Relaxed structures from a DFT study of these cases:
- bulk polar (Pca21) ZrO2; stress-free
- bulk fcc Ir; stress-free
- a shorted capacitor of polar (Pca21) ZrO2 (001) between Ir(111) electrodes; 8 cation planes thick, fcc Ir strained to fit the film, abrupt single-domain model

They can include metastable forms, forms that only their symmetry keeps from distorting, and reference structures, such as a clean host or a free molecule. Many lattices were held, and may come from another functional. Learned potentials proposed many of the starting structures, and made any amorphous part.

A periodic stack of film and electrode (65 Ir, 96 O and 48 Zr atoms), relaxed in r2SCAN+rVV10 with its third lattice vector free:
209
Lattice="5.2694 5.0591 0 -5.2694 10.1181 0 -1.3362 -3.6506 32.2628" pbc="T T T"
Zr 2.368 2.484 0.057
O -1.815 5.93 0.488
O 3.5 5.99 0.596
O 0.869 11.613 0.65
O 0.864 6.502 0.699
O -1.721 11.106 0.833
O -1.178 13.716 1.037
O 0.915 1.424 1.132
O -1.165 8.568 1.168
O -3.772 9.005 1.193
O 1.459 9.001 1.197
O -1.192 3.575 1.273
O 1.398 3.883 1.301
Zr 2.838 4.999 2.439
Zr 0.148 12.682 2.395
Zr -2.457 5.002 2.462
Zr 0.201 7.637 2.491
Zr -2.488 10.088 2.514
Zr 0.178 2.646 2.659
O -0.695 5.975 3.191
O -3.321 6.67 3.181
O 1.97 6.672 3.201
O -0.741 0.941 3.271
O -0.68 11.047 3.259
O -3.334 11.692 3.416
O 3.835 3.605 3.681
O -1.425 8.686 3.735
O -4.095 9.007 3.718
O 1.228 9.04 3.738
O -1.423 3.652 3.795
O 1.245 4.026 3.819
Zr -0.133 -0.065 5.027
Zr -2.798 7.687 5.015
Zr -0.146 10.038 5.044
Zr 2.511 2.654 5.096
Zr -0.159 4.999 5.08
Zr 2.49 7.681 5.054
O -1.926 5.992 5.748
O 0.707 6.708 5.735
O 0.707 1.641 5.787
O 3.347 5.987 5.772
O -1.889 11.063 5.802
O 0.729 11.737 5.762
O -1.209 3.617 6.327
O 4.086 3.634 6.294
O 1.423 4.017 6.347
O -1.207 8.668 6.299
O -3.827 9.065 6.288
O 1.432 9.059 6.307
Zr 0.182 2.635 7.609
Zr -2.459 4.991 7.591
Zr 2.823 5.005 7.602
Zr 0.175 7.695 7.589
Zr -2.449 10.05 7.585
Zr 0.188 12.742 7.579
O -0.677 0.927 8.308
O 1.961 1.641 8.298
O -0.672 5.975 8.274
O -3.31 6.702 8.294
O 1.956 6.709 8.282
O -0.67 11.042 8.302
O -1.396 3.623 8.866
O 3.881 3.611 8.852
O 1.246 4.009 8.876
O -1.39 8.675 8.855
O -4.029 9.063 8.85
O 1.243 9.068 8.857
Zr -0.149 -0.073 10.131
Zr 2.489 2.639 10.132
Zr -0.148 4.99 10.136
Zr -2.785 7.696 10.128
Zr 2.486 7.695 10.136
Zr -0.143 10.053 10.131
O 0.703 1.651 10.813
O -1.94 5.969 10.801
O 3.328 5.962 10.802
O -4.567 6.716 10.821
O 0.693 6.724 10.797
O -1.929 11.031 10.817
O -1.215 3.609 11.407
O 4.055 3.611 11.41
O 1.419 4.009 11.41
O -1.212 8.671 11.404
O -3.846 9.077 11.405
O 1.42 9.078 11.408
Zr 0.188 2.616 12.661
Zr -2.443 5.011 12.662
Zr 2.823 4.996 12.668
Zr -5.072 7.7 12.67
Zr 0.194 7.691 12.664
Zr -2.436 10.056 12.656
O -0.637 0.858 13.283
O 2.002 1.68 13.307
O -0.624 5.926 13.27
O -3.262 6.767 13.302
O 2.006 6.764 13.268
O -0.634 11.016 13.321
O -1.37 3.59 13.953
O 3.893 3.582 13.977
O 1.264 4.03 13.951
O -1.358 8.682 13.962
O -4.004 9.101 13.971
O 1.273 9.098 13.966
Zr -0.208 -0.094 15.205
Zr -2.815 2.64 15.183
Zr 2.435 2.629 15.188
Zr -0.184 4.95 15.173
Zr -2.797 7.758 15.2
Zr -0.141 10.083 15.196
O -1.979 5.937 15.649
O 0.572 1.71 15.661
O 3.212 5.868 15.675
O -4.581 6.813 15.744
O 0.636 6.754 15.678
O -1.953 11.016 15.793
O -1.358 3.592 16.535
O 1.286 3.964 16.531
O -1.236 8.681 16.522
O 1.338 9.104 16.549
O 3.929 3.531 16.598
O -3.92 9.194 16.553
Zr 0.066 2.523 17.636
Zr 2.691 5.013 17.641
Zr -2.514 5.166 17.574
Zr 0.157 7.563 17.614
Zr -5.032 7.741 17.688
Zr -2.365 10.09 17.677
O -2.926 7.149 17.912
O -0.697 0.623 18.004
O 1.852 1.644 18.049
O -0.499 5.674 17.96
O 2.076 6.926 17.982
O -0.325 10.896 18.02
Ir -2.438 7.286 20.049
Ir -1.103 0.35 20.108
Ir 1.668 4.176 20.137
Ir -0.379 5.724 20.115
Ir -4.906 6.075 20.115
Ir 2.07 6.929 20.126
Ir 1.338 1.513 20.165
Ir 3.714 2.71 20.22
Ir -0.773 3.053 20.205
Ir -2.822 4.544 20.191
Ir 0.018 8.492 20.193
Ir -4.408 8.86 20.221
Ir -2.004 9.962 20.332
Ir 1.139 5.645 22.341
Ir -3.345 6.027 22.349
Ir -0.906 7.184 22.345
Ir 0.361 0.223 22.408
Ir 2.796 1.393 22.441
Ir -1.695 1.744 22.372
Ir 0.73 2.911 22.409
Ir -3.731 3.293 22.415
Ir 3.186 4.121 22.406
Ir -1.291 4.505 22.425
Ir -5.35 7.594 22.423
Ir -2.928 8.721 22.457
Ir -0.477 9.925 22.503
Ir 1.853 0.096 24.648
Ir -2.611 0.478 24.624
Ir -0.182 1.639 24.642
Ir -2.204 3.206 24.643
Ir 0.225 4.371 24.639
Ir 0.629 7.085 24.621
Ir -0.577 -1.074 24.676
Ir 2.261 2.829 24.656
Ir -4.226 4.763 24.671
Ir -1.8 5.936 24.656
Ir -3.827 7.474 24.665
Ir -1.394 8.644 24.661
Ir -0.985 11.379 24.682
Ir -3.123 1.924 26.834
Ir -1.097 0.376 26.923
Ir 1.33 1.523 26.864
Ir 3.774 2.722 26.94
Ir -0.687 3.104 26.86
Ir 1.745 4.271 26.868
Ir -2.703 4.662 26.932
Ir -0.284 5.832 26.873
Ir -2.322 7.364 26.92
Ir 0.132 8.561 26.888
Ir -4.333 8.946 26.927
Ir -1.904 10.1 26.906
Ir -4.738 6.212 26.961
Ir 0.833 2.953 29.047
Ir 1.24 5.798 29.013
Ir 0.416 0.306 29.149
Ir 2.84 1.449 29.103
Ir -1.605 1.901 29.093
Ir -3.623 3.361 29.134
Ir -1.118 4.57 29.136
Ir -0.798 7.314 29.103
Ir -5.253 7.684 29.102
Ir -2.816 8.84 29.137
Ir -0.41 9.973 29.131
Ir -2.058 -0.874 29.159
Ir -3.204 6.086 29.165
O -0.395 4.903 31.046
O -2.459 -0.411 31.093
O 0.267 0.385 31.148
O -3.125 5.678 31.126
O -5.297 7.684 31.073
O -0.46 9.988 31.113
Zr -4.075 4.057 32.145
Zr -1.412 1.179 32.222
Zr 1.183 4.008 32.233
Zr -1.453 6.297 32.233
Zr -6.562 6.457 32.229
